Relaxed structures: amorphous SiO2/HfO2 with an oxide layer of 50% Ag and 50% La

Each slab has the added oxide between SiO2 below and HfO2 above. Learned potentials melted, quenched and relaxed it. DFT then relaxed only its middle, for up to 12 steps.

A slab (Ag4Hf24La4O104Si24), relaxed in r2SCAN:
160
Lattice="10.5 0 0 0 10.5 0 0 0 29" pbc="T T F"
O 4.412 6.795 5.243
O 7.144 5.593 5.344
O 6.762 8.245 5.382
O 9.366 8.758 5.391
O 7.743 0.365 5.577
O 1.712 7.989 5.573
O 9.973 4.476 5.825
O 1.966 5.513 5.779
Si 6.051 6.814 5.758
Si 2.872 6.86 5.963
Si 7.913 9.271 5.971
O 7.751 3.126 6.122
Si 8.308 4.665 6.148
Si 0.274 8.526 6.211
O 5.55 1.588 6.252
Si 7.18 1.645 6.452
Si 0.908 4.649 6.685
O 0.64 10.018 6.702
O 3.124 0.401 6.803
O 1.903 3.441 7.208
Si 4.538 0.977 7.37
O 5.881 6.712 7.37
O 10.245 7.582 7.41
O 8.402 5.485 7.545
O 3.268 7.054 7.541
O 7.734 9.245 7.62
Si 1.796 0.036 7.673
O 4.245 4.676 7.745
O 7.498 1.3 8.03
O 0.429 5.288 8.117
Si 4.544 6.226 8.128
Si 3.195 3.532 8.22
Si 9.655 6.299 8.195
O 5.365 10.351 8.221
O 4.045 2.17 8.328
O 1.057 1.199 8.568
Si 6.973 10.341 8.579
O 2.264 9.379 8.719
O 2.826 4.067 9.734
O 9.233 6.653 9.693
O 4.422 6.254 9.753
O 9.587 0.408 10.059
Si 0.579 1.037 10.118
O 7.23 9.979 10.129
O 0.967 7.909 10.334
Si 2.069 9.075 10.276
Si 3.567 5.177 10.703
Si 10.068 7.356 10.875
O 1.469 10.444 10.912
O 0.629 2.378 11.015
Si 8.603 10.039 10.996
O 3.422 8.722 11.059
O 9.148 8.575 11.404
O 7.366 2.498 11.536
O 2.497 5.992 11.636
O 4.614 4.501 11.703
O 4.388 0.605 11.76
O 10.39 6.282 12.032
Ag 5.419 6.78 12.342
Si 3.988 9.65 12.291
O 8.481 0.271 12.444
La 5.276 2.481 12.512
Si 0.711 2.692 12.616
Si 8.216 1.887 12.714
Si 1.308 5.785 12.735
O 1.211 4.177 12.897
O 5.165 8.888 13.098
O 9.673 2.526 13.168
O 1.714 1.681 13.354
O 2.72 9.702 13.39
O 7.364 2 14.085
O 1.396 6.578 14.146
O 7.741 7.649 14.167
Si 2.431 0.549 14.269
O 6.006 5.529 14.263
Ag 9.894 7.468 14.253
O 3.972 0.957 14.638
Ag 8.154 9.835 14.651
Si 7.349 6.265 14.893
O 8.581 5.268 15.118
La 5.025 9.181 15.442
O 1.574 0.164 15.577
La 8.869 3.099 15.64
Ag 5.031 2.334 15.713
O 0.564 3.34 15.697
O 3.993 7.122 15.762
Hf 4.854 5.377 15.972
O 6.812 0.036 16.311
O 6.351 3.828 16.368
O 6.652 6.715 16.364
O 3.009 4.75 16.53
La 1.856 7.09 16.619
Hf 1.562 3.53 17.304
O 3.302 9.272 17.332
Hf 1.746 0.144 17.59
O 2.849 1.902 17.576
O 0.283 1.744 17.84
O 0.475 5.273 17.823
O 0.516 8.975 17.761
O 5.216 5.389 18.047
O 5.39 1.847 18.12
O 5.837 8.806 18.095
Hf 6.714 0.257 18.248
O 7.972 2.232 18.282
Hf 6.495 3.61 18.337
Hf 6.714 6.948 18.378
O 7.819 5.071 18.769
O 8.56 7.457 18.773
O 3.013 7.103 18.988
O 8.443 10.352 19.125
O 2.776 3.749 19.349
Hf 4.083 8.907 19.271
O 2.878 0.093 19.449
Hf 9.608 1.707 19.411
Hf 3.85 1.898 19.425
Hf 9.734 5.497 19.355
Hf 9.88 8.869 19.389
Hf 3.857 5.406 19.578
O 5.4 0.083 19.927
O 10.311 3.601 19.904
O 0.291 0.138 19.984
O 5.31 3.645 19.99
O 0.267 7.109 20.005
O 5.437 7.072 19.983
O 4.194 1.87 21.604
O 9.448 1.869 21.579
O 4.193 5.369 21.602
O 9.447 5.367 21.579
O 4.193 8.869 21.603
O 9.446 8.868 21.579
O 1.476 1.862 21.789
O 6.721 1.871 21.787
O 1.475 5.364 21.786
O 6.72 5.369 21.788
O 1.476 8.864 21.789
O 6.718 8.87 21.79
Hf 0.361 0.113 22.067
Hf 5.606 0.12 22.084
Hf 0.361 3.613 22.065
Hf 5.606 3.619 22.085
Hf 0.361 7.114 22.065
Hf 5.606 7.118 22.085
Hf 2.941 1.863 23.186
Hf 8.198 1.868 23.167
Hf 2.94 5.363 23.184
Hf 8.198 5.367 23.167
Hf 2.941 8.863 23.186
Hf 8.197 8.868 23.167
O 9.489 0.118 23.535
O 9.492 3.615 23.535
O 9.49 7.119 23.534
O 1.793 0.113 23.607
O 4.236 0.117 23.559
O 7.05 0.121 23.602
O 1.793 3.613 23.602
O 4.237 3.617 23.561
O 7.052 3.62 23.603
O 1.793 7.113 23.603
O 4.237 7.115 23.56
O 7.051 7.118 23.601

A slab (Ag4Hf24La4O104Si24), relaxed in r2SCAN:
160
Lattice="10.5 0 0 0 10.5 0 0 0 29" pbc="T T F"
O 4.008 6.889 5.308
O 0.987 2.714 5.446
O 1.86 5.415 5.434
O 1.375 8.033 5.492
O 0.278 0.039 5.639
O 5.607 4.732 5.678
O 6.736 7.254 5.693
O 9.162 8.438 5.846
Si 2.464 6.873 5.905
O 5.872 1.86 6.029
Si 5.41 6.345 6.002
Si 0.933 4.253 6.068
Si 0.179 8.973 6.145
O 9.908 4.815 6.173
Si 1.073 1.298 6.298
O 6.916 9.828 6.292
O 2.594 0.757 6.519
Si 6.163 3.413 6.496
O 7.766 3.491 6.514
Si 7.649 8.38 6.484
Si 6.219 0.589 7.026
Si 8.824 4.387 7.314
O 2.664 7.051 7.525
O 1.383 4.031 7.597
O 5.21 6.527 7.601
O 4.829 0.07 7.722
O 0.377 8.959 7.743
O 0.527 1.597 7.828
Si 3.307 0.58 7.974
O 5.564 3.476 7.996
O 8.032 5.595 7.994
O 7.292 1.156 8.138
O 7.77 8.082 8.094
Si 3.836 6.4 8.452
O 3.392 2.081 8.596
Si 0.557 3.048 8.576
O 9.531 3.603 8.554
O 3.46 4.846 8.575
Si 4.21 3.451 8.86
O 2.446 10.055 8.936
Si 7.961 6.809 9.067
Si 1.049 9.22 9.172
Si 7.345 0.775 9.726
O 9.382 6.779 9.837
O 4.13 7.165 9.833
O 1.27 7.834 9.972
O 1.076 3.048 10.08
O 6.751 6.788 10.132
O 7.981 9.757 10.11
O 0.178 10.171 10.146
Ag 4.405 9.802 10.339
O 4.716 3.54 10.395
O 5.96 0.956 10.483
O 8.668 1.477 10.464
Si 0.196 6.877 10.766
Si 9.259 10.49 10.824
Si 5.365 7.053 10.947
O 0.895 5.47 11.114
Si 0.705 3.862 11.467
O 7.11 4.151 11.61
Si 5.47 4.173 11.693
O 9.646 3.68 11.817
O 5.043 5.739 11.834
O 5.288 8.387 11.837
O 10.242 7.647 12.116
O 9.398 10.17 12.422
O 1.608 3.204 12.6
Si 8.283 3.716 12.681
La 5.782 1.129 12.884
O 5.071 3.306 12.971
Si 10.216 8.91 13.113
O 7.881 2.264 13.309
Ag 3.951 8.22 13.556
O 1.169 9.399 13.606
O 8.536 4.776 13.919
La 1.667 1.488 14.07
O 3.815 0.999 14.236
O 9.55 8.494 14.548
Ag 5.925 4.862 14.63
O 6.35 0.484 15.093
O 5.73 7.068 15.089
O 10.445 2.829 15.206
O 2.792 7.843 15.443
La 8.53 1.248 15.456
Hf 0.827 8.26 15.633
Hf 9.549 4.463 15.667
Ag 7.688 7.777 15.794
O 0.512 6.178 15.945
O 5.205 3.171 16.033
Hf 4.748 1.336 16.058
O 0.984 10.271 16.096
O 7.969 3.409 16.362
Hf 4.42 7.196 16.464
O 2.841 1.438 16.933
O 4.745 5.403 17.344
Si 1.639 0.415 17.417
O 8.461 0.502 17.574
O 0.167 8.157 17.613
O 4.943 8.797 17.575
O 9.891 4.804 17.72
O 5.866 1.358 17.753
Hf 6.292 3.538 17.784
Hf 0.842 6.203 18.015
O 7.762 8.376 17.998
O 0.585 1.436 18.115
O 2.784 7.087 18.265
Hf 6.621 10.057 18.378
O 7.152 5.216 18.519
O 2.371 10.011 18.555
O 2.066 4.657 18.809
O 7.814 2.851 19.128
Hf 3.939 5.361 19.144
Hf 9.281 8.612 19.228
Hf 9.233 1.336 19.258
Hf 3.753 8.702 19.294
La 2.308 2.428 19.433
O 4.76 3.512 19.4
Hf 8.777 4.63 19.365
O 10.097 6.658 19.685
O 5.099 10.082 19.81
O 10.394 10.179 19.85
O 10.325 3.139 19.878
O 4.862 6.966 19.864
O 7.881 10.235 19.85
O 3.754 1.5 21.45
O 9.005 1.503 21.438
O 3.754 4.999 21.45
O 9.008 5.005 21.435
O 9.004 8.514 21.436
O 3.75 8.507 21.45
O 1.036 1.504 21.641
O 6.282 1.501 21.644
O 1.036 5.002 21.637
O 6.282 5.005 21.636
O 1.033 8.506 21.643
O 6.28 8.504 21.637
Hf 5.169 3.252 21.93
Hf 10.421 3.252 21.921
Hf 5.168 6.753 21.93
Hf 10.423 6.753 21.919
Hf 5.166 10.253 21.933
Hf 10.42 10.256 21.923
Hf 2.506 1.501 23.036
Hf 7.76 1.502 23.026
Hf 2.505 4.999 23.034
Hf 7.758 5.005 23.02
Hf 2.504 8.503 23.036
Hf 7.757 8.505 23.022
O 3.802 3.249 23.406
O 9.053 3.255 23.391
O 3.803 6.752 23.406
O 6.614 6.755 23.45
O 9.055 6.756 23.388
O 3.802 10.252 23.411
O 9.053 10.256 23.399
O 1.358 3.253 23.457
O 6.613 3.257 23.451
O 1.36 6.751 23.451
O 1.358 10.254 23.457
O 6.612 10.251 23.455

A slab (Ag4Hf24La4O104Si24), relaxed in r2SCAN:
160
Lattice="10.5 0 0 0 10.5 0 0 0 29" pbc="T T F"
O 7.545 0.778 5.193
O 10.329 0.141 5.309
O 1.851 8.677 5.421
O 4.796 1.503 5.537
O 2.401 5.958 5.639
O 2.276 0.732 5.687
O 6.737 3.185 5.705
Si 8.825 0.057 5.922
O 4.416 7.71 5.922
O 8.548 8.969 5.917
Si 6.364 1.635 5.95
Si 1.202 10.078 6.015
O 6.147 5.694 6.117
Si 2.773 7.508 6.075
O 2.776 3.269 6.197
Si 3.366 1.736 6.304
Si 2.027 4.667 6.607
O 0.393 4.509 6.653
Si 6.69 4.343 6.818
O 9.346 6.672 6.858
Si 5.548 6.995 6.879
Si 8.456 7.984 7.183
O 8.212 4.478 7.36
O 6.854 7.806 7.391
O 8.913 0.657 7.454
O 6.475 1.238 7.533
Si 9.656 5.201 7.469
O 0.888 9.844 7.605
O 2.497 7.604 7.674
O 3.584 1.217 7.82
O 5.593 3.934 7.96
O 2.55 5.073 8.095
O 4.798 6.534 8.239
Si 7.773 1.135 8.516
O 9.142 8.653 8.487
Si 3.217 6.475 8.585
Si 0.05 9.358 8.907
O 10.115 5.268 9.016
Si 4.083 0.82 9.302
O 8.208 2.468 9.323
Si 5.244 3.549 9.496
O 4.872 9.916 9.5
O 7.439 0.034 9.595
O 5.171 1.964 9.755
O 0.911 8.302 9.801
O 10.175 0.05 9.961
O 3.872 4.096 10.138
O 2.765 0.858 10.237
O 3.196 6.716 10.186
O 6.524 4.196 10.299
Si 6.281 9.672 10.322
O 6.801 8.208 10.495
Si 10.375 4.961 10.561
Si 7.83 3.28 10.678
O 1.222 4.07 10.658
Ag 5.974 6.266 10.938
O 9.104 4.138 11.147
Si 2.714 3.976 11.292
O 10.461 6.366 11.332
Si 0.699 7.801 11.337
Si 10.114 10.47 11.59
Si 2.473 1.028 11.844
O 6.161 10.42 11.789
O 7.271 2.407 11.884
Si 3.316 6.77 11.852
O 0.827 0.939 12.08
O 2.82 2.614 12.144
O 10.258 8.913 12.05
O 2.049 7.724 12.205
O 8.762 0.422 12.308
O 2.91 5.227 12.298
Ag 7.919 7.658 12.384
Si 7.231 0.923 12.525
O 4.622 7.176 12.675
O 3.21 10.484 12.736
Ag 0.175 2.821 13.321
O 7.888 6.009 13.736
O 6.646 0.981 13.991
O 0.442 5.101 14.069
O 4.851 4.549 14.347
La 4.809 9.952 14.289
Hf 6.031 6.081 14.663
O 8.916 3.076 14.885
Hf 9.181 5.024 14.935
O 6.318 8.168 14.977
La 2.491 4.713 15.066
O 4.035 1.592 15.174
O 1.23 2.679 15.529
La 6.082 2.722 15.55
O 7.146 4.929 15.935
O 10.159 0.051 16.419
Hf 9.752 1.956 16.447
O 4.932 6.545 16.36
O 7.713 1.277 16.525
Hf 2.57 1.46 16.502
O 5.026 9.962 16.74
O 9.871 5.313 16.823
O 2.098 6.357 16.824
O 2.358 10.04 16.947
Hf 6.06 8.283 16.977
O 3.729 4.132 17.362
O 0.89 1.671 17.821
O 7.5 9.473 17.909
Hf 3.805 6.182 18.038
O 7.3 7.082 18.149
O 3.702 1.618 18.151
O 8.947 2.616 18.233
Hf 0.53 6.272 18.153
O 10.328 8.166 18.247
Hf 0.588 10.137 18.153
O 6.228 2.751 18.278
La 7.704 4.734 18.327
Hf 7.53 1.025 18.439
O 4.494 8.052 18.436
Hf 4.012 10.036 18.619
Hf 4.476 3.271 18.977
Ag 0.779 3.149 19.201
O 5.345 5.219 19.192
Hf 8.454 8.289 19.171
O 9.265 0.005 19.312
O 2.175 5.734 19.308
O 5.749 0.32 19.387
O 9.375 5.997 19.415
O 2.202 10.364 19.43
O 0.525 4.106 20.993
O 4.026 4.106 20.991
O 7.528 4.108 20.989
O 0.518 9.357 20.986
O 4.027 9.356 20.986
O 7.537 9.358 20.986
O 0.525 1.384 21.18
O 4.026 1.381 21.182
O 7.528 1.384 21.177
O 0.523 6.632 21.182
O 4.025 6.631 21.183
O 7.526 6.633 21.178
Hf 2.273 0.27 21.469
Hf 5.779 0.269 21.467
Hf 9.276 0.265 21.471
Hf 2.273 5.516 21.476
Hf 5.776 5.517 21.473
Hf 9.274 5.515 21.473
Hf 0.525 2.85 22.575
Hf 4.026 2.853 22.572
Hf 7.528 2.851 22.571
Hf 0.522 8.104 22.57
Hf 4.026 8.103 22.569
Hf 7.527 8.103 22.569
O 2.276 4.146 22.948
O 5.777 4.145 22.944
O 9.272 4.143 22.947
O 2.272 9.396 22.937
O 5.778 9.396 22.937
O 9.276 9.395 22.949
O 2.275 1.704 22.997
O 5.777 1.704 22.995
O 9.276 1.7 22.998
O 2.274 6.957 22.998
O 5.776 6.955 22.996
O 9.273 6.952 22.998

A slab (Ag4Hf24La4O104Si24), relaxed in r2SCAN:
160
Lattice="10.5 0 0 0 10.5 0 0 0 29" pbc="T T F"
O 3.939 5.173 5.347
O 6.318 6.711 5.324
O 8.316 8.392 5.503
O 9.181 1.003 5.644
O 1.421 1.264 5.578
O 1.202 4.577 5.643
O 3.978 0.631 5.779
O 8.992 4.563 5.841
O 5.67 9.144 5.811
O 0.269 9.429 5.779
O 10.44 6.802 5.85
O 6.534 1.057 6.003
Si 5.37 5.598 6.016
Si 6.825 8.054 6.085
Si 0.126 0.5 6.162
O 6.305 4.277 6.172
Si 2.709 4.539 6.235
Si 9.786 8.22 6.209
Si 10.389 5.257 6.323
Si 2.78 1.459 6.447
Si 5.329 0.082 6.453
O 3.137 3.019 6.532
Si 7.97 1.132 6.726
Si 7.769 4.099 6.831
O 8.038 2.604 7.361
O 4.993 6.322 7.416
O 2.613 5.385 7.619
O 7.034 8.044 7.714
O 0.086 0.824 7.774
O 9.595 8.329 7.824
O 8.042 10.459 7.838
O 2.591 0.856 7.948
O 10.423 5.112 7.958
O 5.168 0.045 8.076
O 7.86 4.992 8.18
Si 8.206 8.943 8.403
Si 3.793 6.082 8.46
Si 1.27 0.757 8.875
Si 9.235 4.966 9.05
O 3.426 7.578 9.007
Si 4.935 0.77 9.482
O 4.161 2.113 9.702
O 4.402 5.196 9.748
O 1.36 9.871 9.751
O 6.488 0.941 9.905
O 0.626 1.812 9.96
O 9.468 3.757 10.011
O 9.256 6.312 10.005
O 8.351 8.869 9.984
Si 3.977 8.417 10.277
O 4.169 10.036 10.351
O 5.434 7.877 10.703
O 6.426 3.461 10.829
Si 9.065 7.678 10.845
Si 9.942 2.513 10.897
Si 5.233 4.556 11.04
Si 6.899 1.906 11.122
Ag 2.58 2.241 11.148
O 8.539 1.731 11.186
Si 1.316 9.25 11.273
O 2.715 8.236 11.377
O 0.003 8.257 11.398
O 5.946 5.742 11.921
Si 6.277 7.325 11.998
O 7.918 7.457 11.987
O 4.148 3.964 12.097
O 0.118 2.855 12.294
O 6.229 1.229 12.428
O 1.593 10.322 12.419
Ag 2.658 6.492 12.736
La 4.192 0.045 13.11
Ag 7.952 0.089 13.311
O 5.716 8.154 13.262
O 2.884 2.151 13.475
Si 3.632 3.604 13.615
La 0.519 1.582 14.134
O 2.796 4.889 14.121
O 9.748 10.025 14.393
O 4.834 3.289 14.669
O 5.865 0.81 15.036
O 10.399 5.5 15.029
O 3.628 9.301 14.959
O 8.672 2.368 15.152
Hf 8.914 4.405 15.414
La 5.682 8.097 15.622
Si 5.004 2.049 15.715
O 7.491 5.739 15.772
O 1.086 2.903 16.061
Hf 9.806 9.075 16.1
O 3.612 1.361 16.228
O 7.538 9.497 16.165
Hf 7.527 1.122 16.309
La 1.848 5.751 16.278
O 1.164 8.428 16.332
Hf 2.908 9.455 16.817
O 6.043 2.48 16.863
O 9.476 0.231 17.227
O 3.628 7.53 17.219
O 3.414 4.046 17.397
O 9.037 4.245 17.356
O 8.992 7.707 17.413
O 4.884 9.732 17.426
Hf 2.282 2.358 17.46
O 1.665 0.318 17.814
Hf 7.817 5.913 17.813
O 6.438 7.47 17.9
O 7.053 0.637 18.27
O 1.004 5.295 18.318
Hf 7.695 9.191 18.327
O 6.344 4.818 18.497
Hf 4.644 4.156 18.975
Ag 0.475 7.422 19.043
Hf 4.727 7.756 19.033
Hf 5.183 0.375 19.091
Hf 10.369 0.759 19.075
O 1.052 2.507 19.06
Hf 10.166 4.09 19.085
O 4.074 2.165 19.344
O 9.1 2.242 19.499
O 8.895 5.681 19.545
O 3.624 9.376 19.546
O 3.898 5.923 19.554
O 9.226 9.516 19.559
O 6.228 9.204 19.689
O 4.989 0.565 21.196
O 10.239 0.564 21.194
O 4.989 4.07 21.195
O 10.239 4.074 21.191
O 4.99 7.571 21.195
O 10.241 7.571 21.192
O 2.462 0.574 21.389
O 7.711 0.575 21.389
O 2.462 4.074 21.39
O 7.71 4.074 21.387
O 2.462 7.573 21.388
O 7.713 7.572 21.389
Hf 3.576 2.324 21.682
Hf 8.825 2.325 21.678
Hf 3.577 5.825 21.679
Hf 8.827 5.824 21.676
Hf 3.577 9.324 21.678
Hf 8.827 9.324 21.676
Hf 0.991 0.571 22.778
Hf 6.242 0.571 22.78
Hf 0.99 4.073 22.777
Hf 6.242 4.073 22.78
Hf 0.991 7.572 22.777
Hf 6.243 7.572 22.779
O 10.199 2.325 23.147
O 10.198 5.825 23.149
O 10.198 9.323 23.149
O 2.139 2.323 23.205
O 4.948 2.323 23.153
O 7.39 2.325 23.205
O 2.139 5.823 23.203
O 4.948 5.827 23.151
O 7.39 5.821 23.204
O 2.139 9.323 23.202
O 4.949 9.324 23.151
O 7.39 9.322 23.202

A slab (Ag4Hf24La4O104Si24), relaxed in r2SCAN:
160
Lattice="10.5 0 0 0 10.5 0 0 0 29" pbc="T T F"
O 1.486 5.811 5.182
O 2.027 2.975 5.438
O 1.448 0.438 5.476
O 0.643 8.482 5.538
O 9.312 0.175 5.857
O 3.98 1.221 5.853
O 10.128 4.132 5.935
Si 1.259 4.335 5.895
O 6.756 0.891 6.019
Si 1.515 7.2 6.091
O 5.111 9.277 6.099
Si 0.287 9.986 6.098
Si 2.407 1.551 6.172
O 3.102 7.544 6.305
Si 5.26 0.381 6.424
Si 8.188 0.898 6.831
Si 4.492 8.036 6.983
O 7.865 5.227 7.111
O 8.543 2.497 7.157
Si 9.067 4.085 7.19
O 5.612 6.841 7.178
O 1.867 4.511 7.398
O 0.76 6.857 7.497
O 0.387 9.993 7.721
O 2.063 1.444 7.802
O 5.217 0.581 8.024
Si 6.961 6.324 7.977
O 8.077 10.421 8.176
Si 0.943 5.465 8.318
O 10.018 4.666 8.441
O 7.754 7.709 8.41
O 4.125 8.691 8.44
Si 0.948 0.635 8.722
Si 4.861 9.972 9.133
O 6.388 5.561 9.242
Si 7.77 9.167 9.162
O 0.042 1.663 9.639
O 6.283 9.47 9.732
O 1.486 5.898 9.752
O 1.439 10.203 9.972
O 3.853 10.313 10.288
O 8.848 9.135 10.385
O 5.418 3.622 10.619
Si 6.2 5.058 10.729
Si 2.539 9.643 10.97
Si 1.332 6.737 11.12
O 2.274 8.052 11.107
Si 10.494 2.05 11.282
O 7.671 4.728 11.343
O 0.931 3.427 11.386
O 10.279 7.155 11.477
O 8.889 2.412 11.621
O 5.393 6.141 11.639
Si 8.975 8.216 11.741
O 7.534 7.447 11.801
Si 5.042 2.758 11.944
O 5.089 1.15 11.954
O 5.264 8.856 12.141
O 3.519 3.278 12.229
O 1.942 5.671 12.21
O 0.517 1.079 12.427
Si 7.977 3.526 12.38
Si 2.065 4.03 12.375
Si 6.03 7.433 12.46
O 2.961 10.118 12.51
Si 4.636 10.256 12.706
O 6.412 3.05 12.878
O 9.128 8.924 13.155
Ag 10.124 5.586 13.548
O 8.582 3.969 13.786
O 1.675 3.799 13.934
O 5.963 7.194 14.049
O 4.959 10.405 14.248
La 8.368 0.635 14.644
La 1.812 0.79 14.58
Ag 8.555 7.51 14.75
O 4.21 4.314 14.81
O 10.36 0.079 15.216
Si 2.69 4.135 15.264
La 6.46 4.307 15.261
Ag 0.481 8.395 15.566
La 5.086 8.624 15.766
O 2.089 5.505 15.936
O 7.388 9.486 15.928
O 2.414 2.696 16.018
O 2.752 9.48 15.967
O 7.36 2.262 16.08
O 7.829 6.05 16.115
Ag 10.193 5.518 16.24
O 6.367 4.34 17.688
O 3.772 7.589 17.715
O 1.207 7.734 17.699
O 1.209 0.734 17.761
O 8.973 0.771 17.799
O 3.705 0.808 17.863
O 1.072 4.179 17.869
O 8.857 4.176 17.95
O 3.622 4.252 17.887
O 9.015 7.692 17.868
Hf 7.9 9.465 17.886
Hf 2.296 5.932 18.006
Hf 2.416 9.565 17.961
Hf 7.646 2.446 18.073
Hf 2.332 2.497 18.108
O 6.417 7.976 18.087
Hf 7.652 6.019 18.184
O 6.488 0.277 18.419
Hf 10.314 0.72 19.347
Hf 5.011 4.252 19.312
Hf 4.911 0.866 19.418
O 6.128 2.546 19.447
Hf 10.262 4.182 19.419
Hf 4.896 7.573 19.387
Hf 10.359 7.74 19.372
O 0.919 2.438 19.636
O 0.919 5.987 19.551
O 6.146 5.958 19.611
O 0.984 9.471 19.55
O 3.894 9.444 19.722
O 8.89 2.435 19.834
O 3.623 2.524 19.835
O 3.598 6.003 19.798
O 8.897 5.984 19.842
O 8.895 9.479 19.806
O 4.803 0.727 21.506
O 10.05 0.736 21.494
O 4.807 4.229 21.503
O 10.052 4.234 21.497
O 4.808 7.722 21.509
O 10.055 7.731 21.498
O 2.277 0.722 21.69
O 7.523 0.737 21.698
O 2.277 4.221 21.691
O 7.525 4.239 21.702
O 2.281 7.721 21.697
O 7.525 7.734 21.701
Hf 3.393 2.474 21.983
Hf 8.639 2.486 21.982
Hf 3.395 5.97 21.987
Hf 8.641 5.985 21.986
Hf 3.393 9.473 21.988
Hf 8.638 9.486 21.981
Hf 0.803 0.724 23.078
Hf 6.055 0.732 23.091
Hf 0.804 4.222 23.081
Hf 6.054 4.232 23.093
Hf 0.805 7.722 23.082
Hf 6.056 7.729 23.096
O 1.952 2.471 23.504
O 4.76 2.481 23.46
O 7.203 2.483 23.513
O 10.011 2.482 23.454
O 1.95 5.969 23.505
O 4.757 5.973 23.468
O 7.203 5.986 23.519
O 10.009 5.98 23.46
O 1.948 9.472 23.505
O 4.757 9.479 23.467
O 7.2 9.483 23.51
O 10.008 9.486 23.452

A slab (Ag4Hf24La4O104Si24), relaxed in r2SCAN:
160
Lattice="10.5 0 0 0 10.5 0 0 0 29" pbc="T T F"
O 1.109 0.936 5.237
O 3.78 10.468 5.158
O 9.047 0.356 5.448
O 6.567 9.819 5.417
O 8.426 7.992 5.575
Si 2.573 0.771 5.918
Si 8.095 9.594 5.949
Si 10.237 1.318 6.072
O 10.096 2.97 6.082
O 6.473 6.124 6.074
Si 5.128 10.182 6.082
O 3.135 2.263 6.256
O 8.878 5.301 6.321
Si 7.968 6.648 6.431
O 5.051 3.951 6.602
O 5.435 1.147 6.764
Si 9.962 4.317 7.044
O 4.681 8.892 6.968
Si 4.541 2.48 7.053
Si 5.628 5.337 7.225
O 0.673 5.413 7.324
O 2.347 10.496 7.354
O 10.433 0.871 7.627
O 8.275 9.634 7.562
O 2.32 7.533 7.742
O 4.578 6.407 7.832
O 7.896 7.128 8
Si 3.906 7.888 7.981
Si 0.96 6.769 8.218
O 10.276 7.886 8.206
O 6.603 4.826 8.423
Si 1.273 0.52 8.458
O 9.624 3.639 8.491
Si 8.754 8.41 8.514
O 4.354 2.448 8.659
O 1.849 1.896 9.147
O 4.264 8.322 9.504
O 0.85 10.011 9.64
O 1.236 6.43 9.739
O 7.73 2.201 9.805
Si 3.219 2.425 9.824
Si 8.821 3.363 9.881
Si 6.739 5.258 9.968
O 8.798 8.987 10.03
O 6.398 6.812 10.282
O 8.226 4.817 10.4
O 3.149 3.883 10.557
Si 10.179 9.625 10.706
O 5.677 4.346 10.766
Ag 0.673 4.833 10.828
Si 5.027 7.598 10.76
La 6.514 0.679 10.898
O 3.667 1.299 10.958
O 9.928 3.028 11.059
O 9.574 0.487 11.363
Si 4.27 4.73 11.448
O 4.125 6.363 11.422
O 5.507 8.879 11.632
O 0.278 8.662 11.833
O 1.362 1.775 12.122
Si 10.222 1.811 12.134
Si 2.768 1.015 12.352
O 5.952 1.846 12.589
O 2.464 9.957 12.568
O 4.325 4.081 12.926
Si 1.158 9.123 13.161
Si 4.909 2.663 13.521
Ag 6.156 8.237 13.496
O 3.576 1.678 13.592
O 9.636 1.962 13.57
O 7.482 4.028 13.735
La 8.657 5.872 14.141
O 1.56 7.932 14.13
O 0.178 10.002 14.11
Ag 8.255 0.113 14.464
O 5.543 2.865 15.009
O 10.331 4.543 14.966
O 6.748 7.146 15.07
Si 7.174 3.368 15.164
La 0.388 1.606 15.669
O 8 2.139 15.829
O 9.306 7.517 15.756
Hf 0.567 8.617 15.892
Ag 5.486 0.719 16.115
O 2.041 10.198 16.085
Si 0.698 4.993 16.238
O 1.25 6.509 16.202
O 7.495 4.56 16.263
O 1.961 3.967 16.424
O 7.119 9.755 16.474
O 9.856 10.216 16.578
Hf 7.567 7.858 16.77
La 3.328 6.797 17.192
O 10.167 4.77 17.561
O 4.517 4.832 17.678
O 1.722 1.755 17.794
O 9.643 1.909 17.831
O 4.162 8.955 17.758
Hf 8.316 0.235 17.942
O 4.192 1.591 17.869
Hf 8.351 3.581 17.883
O 1.344 8.467 17.881
Hf 2.689 10.4 17.954
Hf 2.973 3.458 18.181
O 6.28 7.196 18.255
O 8.783 8.665 18.282
O 7.119 2.035 18.408
O 2.176 5.473 18.669
O 7.341 4.745 19.081
O 6.653 10.226 19.189
Hf 5.532 5.3 19.336
Hf 5.486 1.495 19.419
Hf 0.418 1.725 19.427
Hf 5.35 8.703 19.365
Hf 10.49 8.781 19.355
Hf 0.436 5.083 19.492
O 1.406 10.397 19.528
O 1.664 3.326 19.745
O 9.421 0.1 19.812
O 4.53 3.416 19.836
O 9.584 3.469 19.853
O 4.353 6.946 19.912
O 10.027 6.874 19.887
O 4.193 10.417 19.923
O 0.248 1.686 21.544
O 5.501 1.686 21.55
O 0.251 5.182 21.542
O 0.25 8.683 21.544
O 5.503 8.683 21.548
O 5.5 5.187 21.55
O 2.975 1.688 21.746
O 8.221 1.687 21.738
O 2.974 5.189 21.744
O 8.223 5.189 21.737
O 2.973 8.69 21.746
O 8.225 8.687 21.738
Hf 4.09 3.44 22.035
Hf 9.338 3.438 22.024
Hf 4.087 6.94 22.036
Hf 9.339 6.938 22.025
Hf 4.089 10.438 22.037
Hf 9.338 10.438 22.026
Hf 1.502 1.687 23.13
Hf 6.755 1.685 23.132
Hf 1.501 5.185 23.13
Hf 6.757 5.188 23.131
Hf 1.5 8.687 23.132
Hf 6.757 8.684 23.132
O 0.208 3.438 23.498
O 5.462 3.44 23.507
O 0.208 6.938 23.499
O 5.461 6.942 23.506
O 0.209 10.437 23.499
O 5.463 10.436 23.507
O 2.65 3.438 23.558
O 7.902 3.438 23.55
O 2.647 6.938 23.559
O 7.905 6.936 23.555
O 2.649 10.438 23.561
O 7.904 10.436 23.553
